Relaxed structures: R-3m Bi2GeTe4(0001) on P4/nmm WO3(001)

5 cells of Bi2GeTe4(0001) on 3 of WO3(001), with [10-10] along [110]; the film is strained by +3.9% and −0.1% in the plane and −1.5% along its normal. The learned potential PET-MAD placed the film on the substrate, for up to three pairs of terminations. DFT then relaxed up to 6 Å on each side of the interface, with the rest of the substrate held and the rest of the film rigid, and the same atoms of each slab alone.

The interface (20 Bi, 10 Ge, 108 O, 40 Te and 36 W atoms), relaxed in r2SCAN+rVV10:
214
Lattice="5.3025 5.3025 0 -10.6049 5.3025 0 0 0 64" pbc="T T F"
O 0 2.65 6.652
O -5.303 7.953 6.652
O 0 7.953 6.652
W -5.297 2.653 8.337
W 0.006 2.653 8.337
W -5.297 7.955 8.337
O -1.353 1.298 8.614
O -6.662 3.998 8.602
O -3.957 4.006 8.602
O -1.36 3.998 8.602
O 1.346 4.006 8.602
O 3.942 3.998 8.602
O -9.254 6.601 8.612
O -6.656 6.601 8.614
O -3.952 6.601 8.612
O -1.353 6.601 8.614
O 1.351 6.601 8.612
O -3.957 9.309 8.602
W -7.949 5.304 9.028
W -2.647 5.304 9.028
W 2.656 5.304 9.028
O -5.305 2.655 10.66
O -0.003 2.655 10.66
O -7.952 5.3 10.746
O -2.65 5.3 10.746
O 2.653 5.3 10.746
O -5.305 7.958 10.66
W -5.302 2.651 12.415
W 0 2.651 12.415
W -5.302 7.954 12.415
O -1.326 1.326 12.671
O 1.326 1.326 12.671
O -6.628 3.977 12.671
O -3.977 3.977 12.671
O -1.326 3.977 12.671
O 1.326 3.977 12.671
O 3.977 3.977 12.671
O -6.628 6.628 12.671
O -3.977 6.628 12.671
O -1.326 6.628 12.671
O 1.326 6.628 12.671
O -3.977 9.279 12.671
W -7.954 5.303 12.928
W -2.651 5.303 12.928
W 2.651 5.303 12.928
O -5.302 2.651 14.582
O 0 2.651 14.582
O -5.302 7.954 14.582
O -7.954 5.303 14.681
O -2.651 5.303 14.681
O 2.651 5.303 14.681
W -5.302 2.651 16.335
W 0 2.651 16.335
W -5.302 7.954 16.335
O -1.326 1.326 16.591
O 1.326 1.326 16.591
O -6.628 3.977 16.591
O -3.977 3.977 16.591
O -1.326 3.977 16.591
O 1.326 3.977 16.591
O 3.977 3.977 16.591
O -6.628 6.628 16.591
O -3.977 6.628 16.591
O -1.326 6.628 16.591
O 1.326 6.628 16.591
O -3.977 9.279 16.591
W -7.954 5.303 16.848
W -2.651 5.303 16.848
W 2.651 5.303 16.848
O -5.302 2.651 18.502
O 0 2.651 18.502
O -5.302 7.954 18.502
O -7.954 5.303 18.601
O -2.651 5.303 18.601
O 2.651 5.303 18.601
W -5.302 2.651 20.255
W 0 2.651 20.255
W -5.302 7.954 20.255
O -1.326 1.326 20.512
O 1.326 1.326 20.512
O -6.628 3.977 20.512
O -3.977 3.977 20.512
O -1.326 3.977 20.512
O 1.326 3.977 20.512
O 3.977 3.977 20.512
O -6.628 6.628 20.512
O -3.977 6.628 20.512
O -1.326 6.628 20.512
O 1.326 6.628 20.512
O -3.977 9.279 20.512
W -7.954 5.303 20.768
W -2.651 5.303 20.768
W 2.651 5.303 20.768
O -5.302 2.651 22.422
O 0 2.651 22.422
O -5.302 7.954 22.422
O -7.954 5.303 22.521
O -2.651 5.303 22.521
O 2.651 5.303 22.521
W -5.302 2.651 24.175
W 0 2.651 24.175
W -5.302 7.954 24.175
O -1.326 1.326 24.432
O 1.326 1.326 24.432
O -6.628 3.977 24.432
O -3.977 3.977 24.432
O -1.326 3.977 24.432
O 1.326 3.977 24.432
O 3.977 3.977 24.432
O -6.628 6.628 24.432
O -3.977 6.628 24.432
O -1.326 6.628 24.432
O 1.326 6.628 24.432
O -3.977 9.279 24.432
W -7.951 5.305 24.719
W -2.653 5.301 24.719
W 2.65 5.301 24.719
O -5.279 2.675 26.363
O 0.028 2.675 26.363
O -5.344 7.911 26.366
O -7.944 5.313 26.464
O -2.657 5.298 26.465
O 2.646 5.297 26.465
W -5.299 2.655 28.085
W 0.005 2.657 28.086
W -5.311 7.946 28.089
O -4.016 9.259 28.426
O -1.286 1.343 28.455
O 1.313 1.363 28.509
O -6.609 3.943 28.508
O -1.304 3.946 28.503
O -4.003 3.966 28.538
O 1.299 3.969 28.542
O -1.289 6.647 28.458
O -3.996 6.661 28.517
O 1.315 6.668 28.505
O -6.614 9.241 28.516
O -6.601 6.634 28.566
W -7.962 5.295 28.764
W -2.648 5.306 28.767
W 2.655 5.308 28.767
O -8.047 5.207 30.456
O -2.59 5.344 30.462
O 2.703 5.366 30.463
Te -0.187 0.278 32.623
Te -6.516 6.7 32.646
Te -2.332 7.736 32.626
Te -3.448 3.377 32.653
Te 0.762 4.464 32.652
Bi -0.98 2.704 34.34
Bi 3.28 3.812 34.309
Bi -8.364 4.874 34.284
Bi -4.119 5.916 34.313
Bi 0.076 6.955 34.341
Te 1.491 1.993 36.402
Te -5.914 4.096 36.399
Te -1.704 5.128 36.427
Te 2.523 6.204 36.428
Te -4.858 8.35 36.375
Ge -0.331 0.189 38.009
Ge -3.513 3.371 38.009
Ge 0.729 4.431 38.009
Ge -6.694 6.552 38.009
Ge -2.452 7.613 38.009
Te -1.029 2.646 39.644
Te 3.213 3.706 39.644
Te -8.453 4.766 39.644
Te -4.211 5.827 39.644
Te 0.031 6.887 39.644
Bi 1.427 1.938 41.701
Bi -5.996 4.059 41.701
Bi -1.754 5.12 41.701
Bi 2.487 6.18 41.701
Bi -4.936 8.301 41.701
Te -3.53 3.331 43.402
Te 0.712 4.391 43.402
Te 4.954 5.452 43.402
Te -6.712 6.512 43.402
Te -2.469 7.573 43.402
Te -0.992 2.685 46.486
Te 3.25 3.746 46.486
Te -8.416 4.806 46.486
Te -4.174 5.867 46.486
Te 0.068 6.927 46.486
Bi 1.456 1.966 48.19
Bi -5.967 4.087 48.19
Bi -1.726 5.147 48.19
Bi 2.516 6.208 48.19
Bi -4.907 8.329 48.19
Te -0.307 0.185 50.245
Te -3.488 3.367 50.245
Te 0.754 4.427 50.245
Te -6.67 6.548 50.245
Te -2.428 7.609 50.245
Ge -1.038 2.664 51.887
Ge 3.204 3.724 51.887
Ge -8.462 4.785 51.887
Ge -4.22 5.845 51.887
Ge 0.022 6.906 51.887
Te 1.427 1.917 53.519
Te -5.996 4.038 53.519
Te -1.754 5.099 53.519
Te 2.488 6.159 53.519
Te -4.936 8.28 53.519
Bi -3.558 3.313 55.595
Bi 0.684 4.374 55.595
Bi 4.926 5.434 55.595
Bi -6.739 6.495 55.595
Bi -2.497 7.555 55.595
Te -1.101 2.575 57.289
Te 3.141 3.635 57.289
Te -8.524 4.696 57.289
Te -4.282 5.756 57.289
Te -0.04 6.817 57.289

The strained slab of R-3m Bi2GeTe4(0001) alone (20 Bi, 10 Ge and 40 Te atoms), relaxed in r2SCAN+rVV10:
70
Lattice="5.3025 5.3025 0 -10.6049 5.3025 0 0 0 38.4" pbc="T T F"
Te -0.208 0.281 6.859
Te -3.391 3.461 6.859
Te 0.851 4.521 6.856
Te -6.572 6.641 6.86
Te -2.33 7.702 6.858
Bi -0.947 2.734 8.558
Bi 3.295 3.795 8.558
Bi -8.37 4.854 8.56
Bi -4.128 5.916 8.559
Bi 0.114 6.974 8.559
Te 1.506 1.991 10.631
Te -5.916 4.112 10.631
Te -1.675 5.173 10.632
Te 2.567 6.234 10.63
Te -4.857 8.355 10.631
Ge -0.313 0.2 12.263
Ge -3.494 3.381 12.263
Ge 0.748 4.442 12.263
Ge -6.676 6.562 12.263
Ge -2.434 7.623 12.263
Te -1.011 2.656 13.899
Te 3.231 3.716 13.899
Te -8.434 4.777 13.899
Te -4.192 5.837 13.899
Te 0.05 6.898 13.899
Bi 1.446 1.949 15.956
Bi -5.978 4.07 15.956
Bi -1.736 5.13 15.956
Bi 2.506 6.191 15.956
Bi -4.917 8.312 15.956
Te -3.511 3.341 17.656
Te 0.73 4.402 17.656
Te 4.972 5.462 17.656
Te -6.693 6.523 17.656
Te -2.451 7.583 17.656
Te -0.974 2.696 20.74
Te 3.268 3.756 20.74
Te -8.397 4.817 20.74
Te -4.155 5.877 20.74
Te 0.087 6.938 20.74
Bi 1.474 1.976 22.444
Bi -5.949 4.097 22.444
Bi -1.707 5.158 22.444
Bi 2.535 6.218 22.444
Bi -4.888 8.339 22.444
Te -0.288 0.196 24.499
Te -3.47 3.377 24.499
Te 0.772 4.438 24.499
Te -6.651 6.559 24.499
Te -2.409 7.619 24.499
Ge -1.02 2.674 26.141
Ge 3.222 3.735 26.141
Ge -8.443 4.795 26.141
Ge -4.201 5.856 26.141
Ge 0.041 6.916 26.141
Te 1.446 1.927 27.773
Te -5.978 4.048 27.773
Te -1.736 5.109 27.773
Te 2.506 6.169 27.773
Te -4.917 8.29 27.773
Bi -3.539 3.324 29.849
Bi 0.703 4.384 29.849
Bi 4.945 5.445 29.849
Bi -6.721 6.505 29.849
Bi -2.479 7.566 29.849
Te -1.082 2.585 31.544
Te 3.16 3.646 31.544
Te -8.506 4.706 31.544
Te -4.264 5.767 31.544
Te -0.022 6.827 31.544
